Relaxed structures from a DFT study of N on O's site in amorphous InGaZnO4

They can include metastable forms and reference structures, such as a clean host or a free molecule. Learned potentials proposed many of the starting structures, and made any amorphous part.

A periodic cell (Ga24In24NO95Zn24, charge -1), relaxed in HSE06:
168
Lattice="12.9342 0 0 0 12.9342 0 0 0 12.9342" pbc="T T T"
O 1.073 1.424 0.051
O 11.508 8.579 0.12
O 0.429 11.278 0.108
O 11.981 3.183 0.205
O 1.904 4.461 0.197
In 7.736 8.704 0.301
In 10.13 11.785 0.294
O 5.297 11.249 0.531
In 10.191 4.09 0.68
O 8.224 5.241 0.837
O 10.948 6.036 0.827
Zn 3.735 3.821 0.857
O 0.929 7.014 0.861
O 8.785 2.545 0.959
Zn 7.071 3.613 1.102
O 2.68 9.565 1.12
Zn 7.062 11.391 1.366
O 10.918 0.296 1.488
O 4.568 7.504 1.535
Zn 12.087 1.875 1.629
Ga 1.558 10.961 1.556
Zn 2.07 1.329 1.685
O 9.067 8.052 1.848
Ga 10.781 8.822 1.816
In 4.641 9.752 1.823
O 2.687 12.421 1.778
Zn 12.466 6.31 2.009
In 2.471 7.62 1.967
O 6.703 9.475 2.045
O 10.399 10.576 2.249
O 5.59 3.966 2.301
Ga 8.707 6.294 2.252
O 7.866 12.766 2.28
O 2.993 2.837 2.524
In 9.343 1.301 2.709
O 10.695 2.981 2.709
O 0.373 0.922 2.836
In 5.157 5.915 2.92
Zn 11.919 12.177 2.906
O 0.397 10.783 2.963
O 5.21 0.587 3.071
O 3.004 5.839 3.082
O 11.806 7.934 3.074
O 12.902 4.875 3.195
Zn 4.851 2.486 3.316
O 7.124 6.547 3.286
Ga 3.714 12.493 3.29
In 1.831 4.169 3.64
O 4.183 10.755 3.622
Zn 7.31 8.557 3.677
O 9.613 5.758 3.764
O 2.536 8.558 3.775
Ga 6.856 0.061 3.898
O 7.828 1.628 4.191
O 10.405 12.841 4.159
In 11.268 4.193 4.289
In 0.464 9.249 4.419
In 9.621 10.851 4.437
O 7.462 11.274 4.537
O 2.76 0.462 4.627
Ga 0.931 1.009 4.571
In 10.679 7.515 4.855
O 8.911 8.737 4.899
O 0.94 2.791 4.981
Zn 7.881 5.602 4.958
Zn 2.561 6.784 4.962
O 5.88 8.859 5.019
O 5.008 6.031 5.051
Ga 3.404 9.729 5.057
O 0.668 7.266 5.213
O 11.443 9.675 5.194
O 5.031 2.865 5.283
O 12.83 0.085 5.746
O 5.997 0.21 5.732
O 2.634 4.772 5.682
O 11.173 5.675 5.811
Ga 6.282 10.568 5.771
O 10.981 2.808 5.867
Ga 4.462 4.519 5.931
O 8.047 4.029 6.044
N 1.74 10.072 5.971
In 7.09 2.103 6.093
In 10.789 0.613 6.183
In 4.116 0.953 6.183
Ga 5.369 7.531 6.233
O 3.497 8.011 6.255
O 4.516 10.723 6.28
O 7.197 6.726 6.415
O 9.971 11.467 6.495
Zn 0.907 11.665 6.656
Zn 8.219 8.365 6.784
In 1.395 3.4 6.893
Ga 9.62 3.531 6.878
In 12.774 6.505 6.891
O 8.951 1.736 7.128
O 10.986 7.957 7.138
Ga 11.186 9.924 7.08
Ga 2.058 8.794 7.347
O 7.239 10.019 7.294
O 2.788 12.614 7.417
O 3.257 2.462 7.505
O 5.24 4.682 7.617
O 0.465 4.859 7.935
O 12.582 10.802 7.929
Ga 3.714 11.122 7.905
Zn 8.627 11.259 7.886
O 5.89 1.754 7.985
O 0.629 1.862 8.071
O 0.919 7.689 8.216
O 5.517 7.723 8.164
Ga 4.757 3.118 8.437
O 9.842 4.662 8.368
In 6.826 6.076 8.426
Zn 10.201 6.578 8.352
O 10.948 0.524 8.526
O 8.508 7.509 8.623
Zn 2.19 0.993 8.694
O 2.929 9.676 8.749
O 10.124 10.205 8.785
O 5.182 11.408 8.923
Zn 6.066 0.148 9
Zn 9.103 1.189 9.003
O 7.955 12.567 9.128
In 5.958 9.453 9.181
Ga 12.282 1.599 9.321
In 11.568 11.623 9.547
Zn 0.332 4.496 9.798
Zn 0.075 7.643 9.939
O 11.747 3.203 9.996
Ga 10.047 3.926 10.092
In 9.394 8.762 10.098
O 4.426 3.336 10.183
O 11.071 7.374 10.205
O 12.893 0.124 10.317
O 8.912 2.544 10.299
O 7.012 5.246 10.262
O 7.636 9.852 10.312
O 2.89 0.775 10.417
O 1.434 3.185 10.77
In 2.768 9.245 10.9
O 0.419 6.014 11.005
O 0.701 9.171 10.957
O 4.851 9.544 11.017
Ga 3.09 2.461 11.083
In 7.815 11.739 11.091
O 5.876 12.686 11.216
Zn 5.802 4.165 11.295
O 9.912 5.064 11.529
O 11.061 10.835 11.469
O 2.883 11.249 11.591
Ga 4.704 11.279 11.721
In 1.454 12.742 11.725
Zn 7.947 6.018 11.786
O 9.143 0.114 11.877
O 3.099 7.279 11.878
O 9.084 7.705 11.899
Zn 8.464 1.898 12.068
Ga 10.764 6.829 12.067
Ga 12.496 9.869 12.195
Zn 5.413 1.262 12.309
O 6.644 2.695 12.321
Ga 1.64 6.125 12.339
O 6.478 7.381 12.321
Ga 0.71 3.181 12.471
Ga 4.776 6.885 12.646
O 4.816 5.072 12.737
O 3.796 2.123 12.753
O 8.316 10.675 12.917
